Relaxed structures from a DFT study of Si on S's site in free-standing monolayer 1T-HfS2

They can include metastable forms and reference structures, such as a clean host or a free molecule. Learned potentials proposed many of the starting structures, and made any amorphous part.

A slab (Hf36S71Si, charge +1, net moment 3 μB), relaxed in r2SCAN+rVV10:
108
Lattice="21.7999 0 0 -10.8999 18.8793 0 0 0 19" pbc="T T F"
S 1.812 1.049 7.922
S 19.991 1.053 7.927
S -0.001 4.188 7.922
S 3.72 4.244 7.938
S 18.085 4.243 7.943
S 10.902 16.686 7.942
S 5.47 1.062 7.993
S 9.091 1.065 8.034
S 12.71 1.065 8.034
S 16.333 1.064 7.995
S 7.288 4.21 8.049
S 14.515 4.21 8.049
S 1.839 7.349 7.991
S 5.474 7.35 8.048
S -1.838 7.351 7.993
S 16.328 7.35 8.048
S -3.65 10.487 8.032
S 0.001 10.492 8.008
S 3.652 10.486 8.031
S -5.459 13.621 8.033
S -1.82 13.633 8.021
S 1.822 13.633 8.02
S 5.461 13.621 8.03
S 9.088 13.611 8.046
S 12.714 13.611 8.047
S -7.267 16.758 7.994
S -3.629 16.78 8.01
S 0.001 16.787 8.022
S 3.631 16.78 8.009
S 7.272 16.759 7.993
S 10.901 4.21 8.068
S 9.092 7.346 8.085
S 12.709 7.345 8.085
S 7.281 10.48 8.065
S 10.901 10.478 8.083
S 14.521 10.48 8.065
Hf 1.916 3.205 9.223
Hf 19.884 3.204 9.235
Hf 10.903 18.765 9.234
Hf 0.002 6.312 9.386
Hf -1.815 9.45 9.44
Hf 1.816 9.45 9.437
Hf -5.439 15.728 9.442
Hf 5.442 15.729 9.439
Hf -7.249 18.869 9.389
Hf -3.623 18.872 9.443
Hf 3.627 18.873 9.441
Hf 7.253 18.871 9.39
Hf 5.485 3.141 9.462
Hf 9.093 3.148 9.493
Hf 12.707 3.148 9.494
Hf 16.313 3.144 9.464
Hf -3.648 6.326 9.464
Hf 3.652 6.326 9.464
Hf 7.277 6.297 9.51
Hf 10.901 6.296 9.529
Hf 14.524 6.299 9.511
Hf -5.456 9.447 9.491
Hf 5.458 9.447 9.491
Hf 9.087 9.438 9.527
Hf 12.714 9.438 9.527
Hf -7.262 12.577 9.492
Hf -3.63 12.587 9.465
Hf 0.001 12.59 9.452
Hf 3.632 12.587 9.463
Hf 7.265 12.577 9.489
Hf 10.9 12.575 9.508
Hf -9.062 15.701 9.462
Hf -1.812 15.73 9.454
Hf 1.815 15.73 9.453
Hf 9.063 15.704 9.462
Hf 0.002 18.877 9.466
S 3.571 2.108 10.803
S 18.229 2.107 10.808
S -1.793 5.188 10.806
S 1.794 5.183 10.802
S -9.12 17.877 10.807
S 9.123 17.877 10.807
S 7.252 2.084 10.905
S 10.901 2.085 10.924
S 14.55 2.084 10.906
S 5.428 5.231 10.904
S 9.077 5.233 10.949
S 12.724 5.233 10.948
S 16.373 5.232 10.906
S -3.613 8.385 10.904
S 0.002 8.362 10.86
S 3.614 8.384 10.903
S 7.255 8.391 10.947
S 14.547 8.391 10.947
S -5.439 11.543 10.922
S -1.809 11.529 10.891
S 1.813 11.529 10.889
S 5.441 11.543 10.92
S 9.078 11.549 10.945
S 12.723 11.548 10.946
S -7.261 14.702 10.904
S -3.635 14.692 10.892
S 0.002 14.683 10.891
S 3.639 14.691 10.889
S 7.264 14.703 10.902
S 10.901 14.708 10.904
S -5.473 17.844 10.863
S -1.824 17.829 10.892
S 1.827 17.828 10.891
S 5.475 17.843 10.861
S 10.901 8.391 10.966
Si 0.006 2.096 11.078

A slab (Hf36S71Si, charge +2), relaxed in HSE06:
108
Lattice="21.8967 0 0 -10.9484 18.9631 0 0 0 19" pbc="T T F"
S 20.089 0.923 7.69
S 0.121 4.263 7.692
S 18.018 4.347 7.687
S 1.801 1.067 7.911
S 3.801 4.297 7.92
S 10.952 16.685 7.919
S 5.502 1.077 8.05
S 16.399 1.063 7.954
S 14.511 4.265 8.041
S -1.845 7.39 7.955
S 1.911 7.416 7.988
S 16.335 7.424 8.041
S -7.305 16.821 8.049
S 7.306 16.761 7.986
S 9.127 1.079 8.116
S 12.754 1.077 8.084
S 7.322 4.244 8.143
S 5.518 7.394 8.141
S -3.68 10.54 8.084
S 0.007 10.545 8.059
S 3.684 10.535 8.12
S 9.129 13.648 8.139
S -5.494 13.68 8.115
S -1.832 13.696 8.095
S 1.833 13.691 8.098
S 5.491 13.665 8.119
S 12.759 13.66 8.141
S 3.644 16.846 8.058
S -3.648 16.856 8.086
S -0.004 16.862 8.095
S 10.932 4.244 8.156
S 9.125 7.389 8.206
S 12.732 7.398 8.17
S 7.318 10.524 8.184
S 10.936 10.526 8.205
S 14.564 10.534 8.155
Hf 19.981 3.213 8.626
Hf 1.998 3.273 9.097
Hf 10.937 18.758 9.097
Hf 7.297 18.909 9.248
Hf 16.375 3.213 9.313
Hf 0.046 6.349 9.25
Hf 18.179 6.336 9.314
Hf 3.65 0 9.399
Hf 14.592 0.006 9.46
Hf 5.536 3.15 9.532
Hf 14.562 6.342 9.549
Hf 3.691 6.382 9.517
Hf -1.833 9.484 9.46
Hf 1.819 9.507 9.491
Hf -3.648 12.644 9.529
Hf -0.006 12.647 9.516
Hf 3.641 12.647 9.544
Hf 9.092 15.737 9.515
Hf -9.085 15.755 9.53
Hf -5.463 15.804 9.509
Hf -1.822 15.801 9.531
Hf 1.818 15.806 9.515
Hf 5.449 15.795 9.49
Hf -3.645 18.953 9.51
Hf -0.001 18.961 9.53
Hf 9.142 3.162 9.579
Hf 12.763 3.161 9.553
Hf 7.314 6.328 9.627
Hf 10.94 6.326 9.634
Hf -5.479 9.49 9.552
Hf 5.484 9.499 9.6
Hf 12.765 9.486 9.633
Hf -7.291 12.625 9.578
Hf 7.289 12.625 9.599
Hf 10.95 12.626 9.624
Hf 9.127 9.48 9.661
S 18.478 2.207 10.552
S -1.796 5.018 10.554
S 1.739 5.147 10.726
S 9.184 18.044 10.724
S 3.501 2.158 10.768
S 16.498 5.223 10.835
S -0.013 8.314 10.827
S -9.242 18.013 10.768
S 5.567 17.978 10.826
S 14.692 2.131 10.867
S -3.623 8.334 10.868
S -1.82 11.546 10.933
S -5.538 17.946 10.904
S 1.864 17.927 10.933
S 7.268 2.09 10.979
S 10.963 2.094 10.99
S 5.418 5.246 10.972
S 9.116 5.247 11.049
S 12.807 5.251 11.01
S 3.603 8.405 10.971
S 14.628 8.407 11.01
S -5.456 11.582 10.99
S 1.808 11.567 10.954
S 5.452 11.602 11.02
S 12.786 11.605 11.047
S 0.004 14.747 10.954
S -7.301 14.785 10.977
S -3.658 14.756 10.956
S 3.66 14.774 10.953
S 7.296 14.802 10.969
S 10.939 14.808 10.97
S -1.835 17.914 10.957
S 7.273 8.426 11.061
S 10.955 8.425 11.078
S 9.112 11.613 11.059
Si -1.32 2.868 11.313

A slab (Hf36S71Si, charge +1, net moment 1 μB), relaxed in HSE06:
108
Lattice="21.8967 0 0 -10.9484 18.9631 0 0 0 19" pbc="T T F"
S 20.095 0.927 7.706
S 0.122 4.255 7.708
S 18.028 4.339 7.67
S 1.797 1.071 7.927
S 16.408 1.059 7.94
S 3.791 4.287 7.898
S -1.836 7.382 7.935
S 10.955 16.7 7.891
S 5.495 1.072 8.033
S 12.758 1.072 8.047
S 14.519 4.257 8.001
S 1.901 7.406 7.962
S 16.344 7.418 7.995
S -3.672 10.539 8.037
S 0.006 10.54 8.01
S -1.832 13.699 8.048
S 1.831 13.694 8.046
S -7.304 16.833 8.027
S 7.307 16.776 7.96
S -3.651 16.86 8.047
S 3.647 16.851 8.015
S 9.124 1.072 8.08
S 7.318 4.234 8.099
S 10.933 4.235 8.095
S 5.512 7.386 8.087
S 9.122 7.382 8.134
S 12.739 7.392 8.104
S 3.676 10.533 8.062
S 7.313 10.525 8.1
S 10.939 10.529 8.127
S 14.571 10.536 8.084
S -5.489 13.688 8.068
S 5.487 13.674 8.061
S 9.13 13.657 8.08
S 12.764 13.67 8.086
S -0.005 16.864 8.053
Hf 19.979 3.214 8.646
Hf 2.007 3.277 9.115
Hf 10.938 18.748 9.111
Hf 16.373 3.212 9.296
Hf 18.178 6.339 9.292
Hf 0.047 6.35 9.253
Hf 7.297 18.907 9.253
Hf 3.649 0 9.4
Hf 14.592 0.006 9.433
Hf -1.834 9.484 9.425
Hf 10.948 -0.002 9.492
Hf 5.54 3.153 9.508
Hf 9.143 3.164 9.535
Hf 12.761 3.164 9.509
Hf 14.56 6.343 9.498
Hf 3.695 6.387 9.487
Hf 1.823 9.507 9.451
Hf 5.488 9.499 9.534
Hf 16.413 9.491 9.498
Hf -3.648 12.644 9.481
Hf -0.005 12.646 9.466
Hf 3.644 12.645 9.486
Hf 7.291 12.621 9.531
Hf 14.605 12.624 9.521
Hf -9.085 15.749 9.497
Hf 9.089 15.73 9.48
Hf -5.465 15.803 9.478
Hf -1.822 15.801 9.49
Hf 1.819 15.805 9.47
Hf 5.452 15.791 9.451
Hf -3.645 18.955 9.484
Hf 7.315 6.33 9.567
Hf 10.94 6.329 9.567
Hf 9.127 9.48 9.58
Hf 12.761 9.485 9.559
Hf 10.949 12.624 9.556
S 18.462 2.211 10.561
S -1.808 5.033 10.56
S 1.751 5.163 10.726
S 9.179 18.024 10.723
S 14.683 2.133 10.848
S 3.518 2.158 10.772
S 16.483 5.234 10.805
S -3.63 8.344 10.84
S -0.012 8.329 10.806
S -9.235 17.995 10.767
S 5.557 17.968 10.809
S 10.963 2.096 10.95
S 5.433 5.258 10.937
S 3.613 8.415 10.937
S -5.458 11.582 10.937
S -1.821 11.552 10.889
S 1.812 11.573 10.906
S 0.006 14.744 10.915
S -7.3 14.773 10.947
S -3.655 14.75 10.917
S 3.657 14.766 10.907
S 7.294 14.787 10.934
S 10.938 14.788 10.928
S -5.529 17.938 10.887
S -1.83 17.911 10.923
S 1.86 17.922 10.897
S 7.276 2.094 10.958
S 9.12 5.256 10.993
S 12.8 5.258 10.958
S 7.279 8.432 10.994
S 10.952 8.429 11.014
S 14.621 8.413 10.951
S 5.453 11.602 10.955
S 9.113 11.607 10.989
S 12.783 11.6 10.981
Si -1.344 2.886 11.33

A slab (Hf36S71Si, charge +1, net moment 1 μB), relaxed in HSE06:
108
Lattice="21.8967 0 0 -10.9484 18.9631 0 0 0 19" pbc="T T F"
S 19.994 1.008 7.626
S 1.819 1.119 7.834
S 0.054 4.173 7.836
S 18.127 4.247 7.823
S 10.918 16.738 7.826
S 16.34 1.076 7.853
S 3.816 4.31 7.863
S 7.277 16.773 7.853
S 5.501 1.088 7.977
S 9.124 1.078 8.028
S 12.742 1.078 8.01
S 14.554 4.237 8.001
S -1.839 7.366 7.953
S 1.868 7.38 7.977
S 16.401 7.37 8.033
S -3.668 10.524 8.025
S -0.005 10.527 8.002
S 3.671 10.523 8.028
S 9.122 13.648 8.003
S -5.493 13.684 8.025
S -1.839 13.687 8.021
S 1.816 13.679 8.006
S 5.48 13.656 8.01
S 12.758 13.68 8.034
S -7.313 16.847 7.953
S 3.62 16.839 7.964
S -3.658 16.856 8.002
S -0.018 16.857 8.006
S 7.335 4.243 8.052
S 10.952 4.238 8.077
S 5.518 7.392 8.052
S 9.143 7.386 8.107
S 12.768 7.377 8.093
S 7.322 10.527 8.077
S 10.948 10.53 8.093
S 14.578 10.524 8.069
Hf 19.983 3.152 8.967
Hf 10.898 18.894 8.97
Hf 2.062 3.297 9.092
Hf 7.243 18.931 9.119
Hf 3.643 0.003 9.334
Hf 16.362 3.163 9.318
Hf 0 6.313 9.335
Hf 9.096 15.753 9.321
Hf 18.243 6.316 9.413
Hf -1.824 9.47 9.423
Hf 1.817 9.49 9.422
Hf -0.007 12.64 9.449
Hf 3.638 12.646 9.448
Hf -5.484 15.808 9.423
Hf -1.83 15.797 9.448
Hf 1.813 15.795 9.426
Hf 5.45 15.794 9.385
Hf 12.767 15.802 9.414
Hf 3.63 18.946 9.385
Hf -3.646 18.952 9.422
Hf -0.003 18.951 9.448
Hf 12.769 3.146 9.493
Hf 5.569 3.158 9.461
Hf 9.16 3.16 9.495
Hf 7.325 6.336 9.531
Hf 10.957 6.324 9.545
Hf 14.596 6.325 9.507
Hf 3.695 6.405 9.46
Hf -5.475 9.479 9.476
Hf 5.493 9.514 9.495
Hf 9.13 9.489 9.545
Hf 12.772 9.482 9.533
Hf -7.302 12.643 9.476
Hf -3.653 12.64 9.46
Hf 7.286 12.647 9.492
Hf 10.95 12.64 9.507
S 18.405 2.034 10.691
S 3.544 2.15 10.73
S -1.784 5.056 10.658
S 1.81 5.155 10.73
S 5.542 17.949 10.731
S -9.286 18.051 10.659
S 9.138 18.081 10.691
S 14.656 2.082 10.835
S 16.474 5.184 10.844
S -0.005 8.351 10.828
S 7.306 14.812 10.835
S 10.903 14.835 10.846
S -5.543 17.944 10.827
S 7.285 2.085 10.903
S 10.956 2.081 10.923
S 12.8 5.244 10.942
S 5.454 5.256 10.895
S -3.627 8.37 10.868
S 3.624 8.426 10.903
S 14.623 8.415 10.941
S -5.474 11.588 10.903
S -1.828 11.559 10.875
S 1.812 11.571 10.874
S 5.456 11.608 10.923
S 9.117 11.625 10.943
S 12.775 11.617 10.941
S -0.008 14.745 10.873
S -7.337 14.797 10.868
S -3.677 14.761 10.875
S 3.655 14.767 10.86
S -1.846 17.907 10.874
S 1.843 17.906 10.86
S 9.127 5.252 10.96
S 7.287 8.439 10.96
S 10.957 8.434 10.974
Si 20.52 1.31 11.374

A slab (Hf36S71Si, charge +1, net moment 1 μB), relaxed in HSE06:
108
Lattice="21.8967 0 0 -10.9484 18.9631 0 0 0 19" pbc="T T F"
S 19.947 1.108 7.731
S 1.882 1.144 7.804
S 10.898 16.682 7.836
S 16.329 1.081 7.925
S -7.286 16.826 7.929
S 5.524 1.099 7.986
S 12.742 1.07 8.043
S -0.006 4.16 8.042
S 18.203 4.223 8.009
S 3.779 4.315 7.955
S -5.475 13.654 8.048
S -3.634 16.843 8.01
S 3.633 16.832 8.039
S 7.294 16.805 7.998
S 9.134 1.081 8.052
S 10.93 4.248 8.107
S 14.542 4.249 8.058
S 7.319 4.256 8.105
S -1.825 7.344 8.098
S 1.844 7.367 8.118
S 12.756 7.389 8.142
S 16.422 7.361 8.113
S -3.65 10.5 8.104
S 0.002 10.507 8.111
S 3.665 10.52 8.148
S 14.587 10.507 8.119
S 12.758 13.643 8.059
S -1.82 13.664 8.075
S 1.829 13.665 8.096
S 5.487 13.661 8.121
S 9.113 13.677 8.12
S -0.002 16.846 8.052
S 5.496 7.398 8.155
S 9.123 7.4 8.172
S 7.309 10.546 8.181
S 10.935 10.535 8.162
Hf 10.937 18.929 8.869
Hf 18.182 0.031 9.24
Hf 2.036 3.265 9.19
Hf 20.006 3.105 9.343
Hf -7.286 18.941 9.319
Hf 16.398 3.16 9.418
Hf -9.121 15.814 9.39
Hf -5.471 15.788 9.418
Hf 9.14 15.805 9.442
Hf -3.642 18.945 9.428
Hf 3.619 18.96 9.447
Hf 5.559 3.146 9.506
Hf 9.156 3.162 9.527
Hf 12.776 3.158 9.51
Hf -0.004 6.292 9.508
Hf 14.587 6.318 9.548
Hf 18.235 6.304 9.537
Hf -1.828 9.459 9.539
Hf 1.815 9.482 9.55
Hf 16.418 9.473 9.549
Hf -3.651 12.626 9.511
Hf -0.006 12.632 9.532
Hf 14.595 12.643 9.508
Hf -1.824 15.788 9.478
Hf 1.817 15.796 9.49
Hf 5.461 15.812 9.483
Hf -0.009 18.956 9.481
Hf 7.318 6.332 9.601
Hf 10.951 6.328 9.587
Hf 3.685 6.387 9.576
Hf 5.494 9.511 9.603
Hf 9.132 9.494 9.625
Hf 12.775 9.483 9.586
Hf 3.644 12.647 9.554
Hf 10.958 12.647 9.567
Hf 7.299 12.664 9.609
S -9.237 18.029 10.618
S 9.236 18.188 10.723
S 18.198 2.029 10.802
S 3.559 2.096 10.769
S -5.531 17.927 10.819
S 5.518 17.96 10.822
S 7.285 2.067 10.929
S 10.945 2.084 10.944
S 14.603 2.085 10.894
S -1.805 5.123 10.881
S 1.835 5.126 10.859
S 16.426 5.209 10.933
S -7.323 14.805 10.866
S -3.678 14.766 10.898
S -0.012 14.755 10.933
S 3.651 14.779 10.944
S 7.329 14.839 10.939
S 10.962 14.848 10.901
S -1.85 17.906 10.897
S 1.826 17.913 10.907
S 5.465 5.228 10.973
S 9.128 5.242 11.006
S 12.782 5.242 10.982
S -3.644 8.388 10.972
S -0.005 8.367 10.964
S 3.634 8.42 11.017
S 7.296 8.43 11.043
S 10.961 8.428 11.034
S 14.608 8.417 10.995
S -5.476 11.596 10.954
S -1.834 11.573 10.957
S 1.812 11.583 10.98
S 5.464 11.612 11.025
S 9.139 11.627 11.03
S 12.789 11.622 10.989
Si 21.153 1.231 11.269

A slab (Hf36S71Si, charge +1, net moment 3 μB), relaxed in HSE06:
108
Lattice="21.8967 0 0 -10.9484 18.9631 0 0 0 19" pbc="T T F"
S 1.817 1.056 7.922
S 20.081 1.056 7.921
S 0.001 4.208 7.922
S 3.737 4.268 7.93
S 18.161 4.269 7.93
S 10.95 16.749 7.942
S 5.491 1.065 7.984
S 9.13 1.064 8.014
S 12.768 1.064 8.015
S 16.407 1.065 7.984
S 7.316 4.231 8.029
S 10.95 4.231 8.041
S 14.583 4.231 8.03
S -1.844 7.387 7.998
S 1.845 7.386 7.997
S 5.494 7.388 8.042
S 16.404 7.389 8.045
S -3.663 10.535 8.043
S 0 10.539 8.021
S 3.664 10.534 8.039
S -5.482 13.679 8.043
S -1.828 13.689 8.031
S 1.828 13.689 8.03
S 5.484 13.679 8.039
S -7.302 16.829 7.997
S -3.647 16.848 8.009
S 3.648 16.848 8.007
S 7.304 16.829 7.995
S 0 16.852 8.017
S 9.131 7.384 8.069
S 12.769 7.384 8.07
S 7.311 10.53 8.065
S 10.95 10.53 8.082
S 14.589 10.531 8.069
S 9.128 13.67 8.053
S 12.772 13.67 8.056
Hf 1.935 3.224 9.215
Hf 19.963 3.223 9.214
Hf 10.949 18.838 9.22
Hf 5.515 3.157 9.446
Hf 16.382 3.157 9.447
Hf 0.001 6.337 9.388
Hf -1.822 9.491 9.448
Hf 1.824 9.491 9.446
Hf -5.464 15.799 9.442
Hf 5.465 15.799 9.439
Hf -7.284 18.955 9.382
Hf -3.64 18.956 9.425
Hf 0.001 18.959 9.445
Hf 3.642 18.956 9.425
Hf 7.285 18.955 9.381
Hf 9.135 3.162 9.462
Hf 12.763 3.162 9.464
Hf 7.31 6.326 9.491
Hf 10.949 6.324 9.502
Hf 14.589 6.327 9.493
Hf -3.666 6.357 9.459
Hf 3.668 6.358 9.457
Hf -5.48 9.49 9.493
Hf 5.482 9.49 9.489
Hf 9.128 9.479 9.518
Hf 12.771 9.48 9.52
Hf -7.294 12.632 9.497
Hf -3.646 12.643 9.474
Hf 0.001 12.645 9.463
Hf 3.648 12.643 9.47
Hf 7.296 12.632 9.493
Hf 10.949 12.63 9.512
Hf -9.1 15.769 9.467
Hf -1.82 15.8 9.453
Hf 1.822 15.8 9.452
Hf 9.102 15.77 9.465
S 3.591 2.122 10.788
S 18.307 2.121 10.787
S -1.805 5.204 10.793
S 1.808 5.204 10.793
S 5.497 17.928 10.849
S -9.164 17.961 10.796
S 9.165 17.96 10.795
S 7.29 2.096 10.88
S 10.949 2.098 10.892
S 14.608 2.095 10.881
S 5.459 5.253 10.886
S 9.12 5.253 10.918
S 12.777 5.253 10.919
S 16.44 5.252 10.888
S -3.632 8.418 10.903
S 0.002 8.395 10.862
S 3.635 8.419 10.9
S 7.29 8.422 10.932
S 10.949 8.421 10.948
S 14.608 8.422 10.935
S -5.464 11.592 10.925
S -1.818 11.58 10.897
S 1.821 11.58 10.895
S 5.466 11.592 10.92
S 9.118 11.594 10.941
S 12.779 11.594 10.943
S -7.293 14.769 10.905
S -3.651 14.761 10.891
S 0.001 14.753 10.891
S 3.654 14.76 10.888
S 7.294 14.768 10.902
S 10.949 14.773 10.903
S -5.496 17.929 10.851
S -1.831 17.915 10.875
S 1.833 17.914 10.875
Si 0.001 2.106 11.079

A slab (Hf36S71Si, charge +1, net moment 1 μB), relaxed in HSE06:
108
Lattice="21.8967 0 0 -10.9484 18.9631 0 0 0 19" pbc="T T F"
S 20.009 1.018 7.625
S 1.83 1.131 7.842
S 16.356 1.083 7.848
S 0.069 4.182 7.841
S 18.146 4.256 7.824
S 10.933 16.746 7.824
S 7.291 16.783 7.848
S 3.828 4.318 7.868
S 5.513 1.097 7.979
S 9.138 1.087 8.025
S 12.757 1.087 8.004
S 14.572 4.244 7.999
S -1.823 7.374 7.953
S 1.881 7.388 7.98
S 16.418 7.379 8.03
S -3.653 10.533 8.022
S 0.01 10.536 7.999
S 3.685 10.532 8.025
S -5.479 13.695 8.022
S -1.825 13.696 8.016
S 1.831 13.688 8
S 5.495 13.665 8.005
S 9.136 13.659 8
S 12.773 13.69 8.031
S 3.636 16.849 7.958
S -7.3 16.858 7.954
S -3.645 16.866 7.999
S -0.004 16.866 8
S 10.966 4.247 8.072
S 7.348 4.252 8.052
S 5.531 7.4 8.052
S 9.157 7.395 8.105
S 12.784 7.386 8.089
S 7.336 10.536 8.073
S 10.962 10.541 8.09
S 14.594 10.534 8.065
Hf 19.999 3.16 8.971
Hf 10.909 18.899 8.969
Hf 2.078 3.308 9.101
Hf 7.259 18.94 9.119
Hf 3.657 0.013 9.338
Hf 16.382 3.168 9.318
Hf 0.014 6.323 9.339
Hf 9.109 15.763 9.318
Hf -3.639 6.325 9.413
Hf -1.809 9.48 9.421
Hf 1.832 9.501 9.421
Hf 0.008 12.65 9.444
Hf 3.653 12.656 9.444
Hf -9.115 15.81 9.414
Hf -5.469 15.819 9.422
Hf -1.815 15.807 9.444
Hf 1.829 15.805 9.421
Hf 5.467 15.804 9.38
Hf -3.631 18.961 9.421
Hf 0.013 18.96 9.442
Hf 3.647 18.957 9.379
Hf 5.585 3.167 9.464
Hf 9.176 3.169 9.492
Hf 12.786 3.156 9.487
Hf 7.339 6.345 9.53
Hf 10.972 6.333 9.541
Hf 14.612 6.333 9.503
Hf 3.71 6.416 9.464
Hf -5.46 9.488 9.472
Hf 5.507 9.525 9.493
Hf 9.144 9.497 9.542
Hf 12.787 9.49 9.528
Hf -3.638 12.65 9.455
Hf 10.965 12.649 9.506
Hf -7.287 12.652 9.473
Hf 7.3 12.657 9.489
S 18.418 2.043 10.693
S 3.561 2.16 10.736
S -1.77 5.067 10.662
S 1.826 5.167 10.737
S 5.555 17.957 10.729
S -9.272 18.059 10.66
S 9.152 18.091 10.695
S 14.67 2.09 10.832
S 16.488 5.193 10.843
S 0.01 8.363 10.828
S 7.319 14.821 10.833
S 10.915 14.845 10.844
S -5.527 17.953 10.828
S 7.302 2.094 10.903
S 10.972 2.091 10.917
S 5.47 5.266 10.898
S 12.816 5.253 10.938
S -3.613 8.38 10.866
S 3.639 8.439 10.904
S 14.637 8.424 10.936
S -5.459 11.598 10.899
S -1.813 11.569 10.871
S 1.827 11.583 10.871
S 5.47 11.618 10.919
S 9.131 11.634 10.94
S 12.789 11.625 10.937
S -7.323 14.806 10.867
S -3.661 14.77 10.872
S 0.008 14.754 10.868
S 3.67 14.777 10.855
S -1.83 17.916 10.871
S 1.859 17.915 10.855
S 9.143 5.261 10.957
S 7.302 8.449 10.957
S 10.972 8.442 10.971
Si 20.536 1.322 11.375

A slab (Hf36S71Si, net moment 2 μB), relaxed in HSE06:
108
Lattice="21.8967 0 0 -10.9484 18.9631 0 0 0 19" pbc="T T F"
S 1.856 1.048 7.948
S 5.49 1.057 7.996
S 9.132 1.059 8.005
S 12.774 1.06 8.008
S 16.422 1.063 8.002
S 20.083 1.079 7.997
S -0.006 4.206 8.009
S 3.665 4.216 8.014
S 7.297 4.218 8.028
S 10.939 4.221 8.021
S 14.575 4.223 8.011
S 18.177 4.261 7.979
S -1.826 7.379 8.001
S 1.827 7.366 8.03
S 5.464 7.368 8.044
S 9.111 7.376 8.038
S 12.755 7.379 8.021
S 16.398 7.392 8.005
S -3.652 10.534 8
S 0.008 10.532 8.009
S 3.656 10.53 8.031
S 7.294 10.532 8.041
S 10.935 10.532 8.029
S 14.585 10.532 8.011
S -5.471 13.684 7.993
S -1.816 13.69 7.998
S 1.836 13.692 8.013
S 5.482 13.693 8.028
S 9.12 13.694 8.03
S 12.772 13.673 8.005
S -7.285 16.843 7.978
S 10.959 16.799 7.97
S -3.637 16.853 7.989
S 0.012 16.857 8.001
S 3.659 16.857 8.009
S 7.31 16.858 8.016
Hf -10.906 18.927 9.325
Hf 10.953 0 9.438
Hf 14.6 0.005 9.435
Hf 18.25 0.014 9.434
Hf 1.842 3.141 9.388
Hf 12.766 3.165 9.449
Hf 16.404 3.173 9.444
Hf 20.006 3.216 9.37
Hf 14.585 6.33 9.445
Hf 18.232 6.339 9.438
Hf -1.83 9.485 9.432
Hf 16.415 9.486 9.439
Hf -7.299 12.641 9.437
Hf -3.647 12.64 9.431
Hf 0.004 12.641 9.438
Hf -9.109 15.799 9.423
Hf -5.464 15.793 9.416
Hf -1.817 15.799 9.425
Hf 1.831 15.803 9.44
Hf 5.481 15.809 9.446
Hf -7.28 18.944 9.419
Hf -3.64 18.957 9.426
Hf 5.471 3.144 9.456
Hf 9.119 3.159 9.451
Hf -0.013 6.327 9.456
Hf 3.64 6.314 9.48
Hf 7.292 6.314 9.472
Hf 10.94 6.322 9.463
Hf 1.823 9.48 9.451
Hf 5.472 9.478 9.475
Hf 9.12 9.48 9.474
Hf 12.768 9.485 9.456
Hf 3.653 12.643 9.458
Hf 7.302 12.643 9.47
Hf 10.951 12.642 9.455
Hf 9.131 15.806 9.459
S -9.106 17.899 10.832
S 9.167 17.953 10.844
S 3.642 2.081 10.858
S 7.301 2.09 10.878
S 10.946 2.101 10.879
S 14.591 2.107 10.876
S 18.236 2.117 10.855
S 1.801 5.224 10.873
S -1.853 5.298 10.86
S 5.465 5.25 10.898
S 9.12 5.259 10.897
S 12.769 5.268 10.887
S 16.411 5.278 10.875
S -3.656 8.444 10.871
S -0.01 8.43 10.879
S 3.637 8.423 10.901
S 7.294 8.424 10.907
S 10.948 8.428 10.898
S 14.595 8.433 10.882
S -5.47 11.594 10.869
S -1.824 11.59 10.867
S 1.821 11.589 10.882
S 5.472 11.592 10.9
S 9.127 11.593 10.9
S 12.778 11.593 10.885
S -7.285 14.749 10.859
S -3.643 14.749 10.858
S 0.003 14.75 10.868
S 3.654 14.757 10.88
S 7.306 14.764 10.89
S 10.964 14.758 10.877
S -5.466 17.898 10.853
S -1.821 17.903 10.863
S 1.831 17.911 10.87
S 5.485 17.922 10.87
Si -0.087 2.103 11.052
